Relaxed structures from a DFT study of the gas-phase ligand exchange Rh(CH2CHCH2)3 + SiH(CH3)3 → RhH(CH2CHCH2)2 + Si(CH2CHCH2)(CH3)3

They can include metastable forms and fragments. Learned potentials proposed many of the starting structures.

A free molecule (6 C, 14 H and 1 Si atoms, singlet), relaxed in ωB97X-D3(BJ):
21
pbc="F F F"
C 2.592 1.477 -0.24
H 3.009 2.301 -0.827
H 3.207 0.575 -0.137
C 1.387 1.567 0.331
H 0.813 2.493 0.192
C 0.703 0.483 1.109
H 0.196 0.901 1.995
H 1.434 -0.261 1.469
Si -0.583 -0.42 0.061
C 0.295 -1.329 -1.319
H 0.981 -2.093 -0.918
H 0.888 -0.63 -1.929
H -0.425 -1.837 -1.981
C -1.782 0.826 -0.659
H -1.266 1.532 -1.328
H -2.278 1.408 0.134
H -2.567 0.321 -1.246
C -1.504 -1.635 1.15
H -0.814 -2.365 1.604
H -2.253 -2.198 0.57
H -2.032 -1.117 1.967

The products' complex (12 C, 25 H, 1 Rh and 1 Si atoms, singlet), relaxed in ωB97X-D3(BJ):
39
pbc="F F F"
Rh -1.453 0.536 -0.117
C -1.731 1.481 1.801
H -0.757 1.591 2.284
H -2.371 2.365 1.878
C -2.359 0.199 1.785
H -3.449 0.131 1.716
C -1.58 -0.94 1.517
H -2.088 -1.891 1.332
H -0.562 -1.009 1.903
C -1.319 -1.023 -1.695
H -1.756 -1.955 -1.324
H -1.783 -0.597 -2.586
C -0.014 -0.683 -1.37
H 0.474 0.069 -1.998
C 0.938 -1.588 -0.623
H 1.378 -2.268 -1.378
H 0.391 -2.237 0.078
C -3.537 0.904 -1.071
H -4.451 0.883 -0.471
H -3.547 0.268 -1.956
C -2.727 2.05 -1.007
H -2.994 2.827 -0.283
C -1.426 2.108 -1.585
H -1.248 1.637 -2.558
H -0.83 3.006 -1.4
C 3.81 -2.021 0.221
H 4.704 -1.621 0.727
H 4.098 -2.288 -0.809
H 3.519 -2.949 0.74
Si 2.41 -0.77 0.236
H 0.03 0.811 0.288
C 2.082 -0.316 2.025
H 1.77 -1.196 2.61
H 3.007 0.072 2.48
H 1.307 0.457 2.121
C 2.93 0.75 -0.727
H 3.835 1.197 -0.284
H 2.137 1.513 -0.725
H 3.162 0.498 -1.775
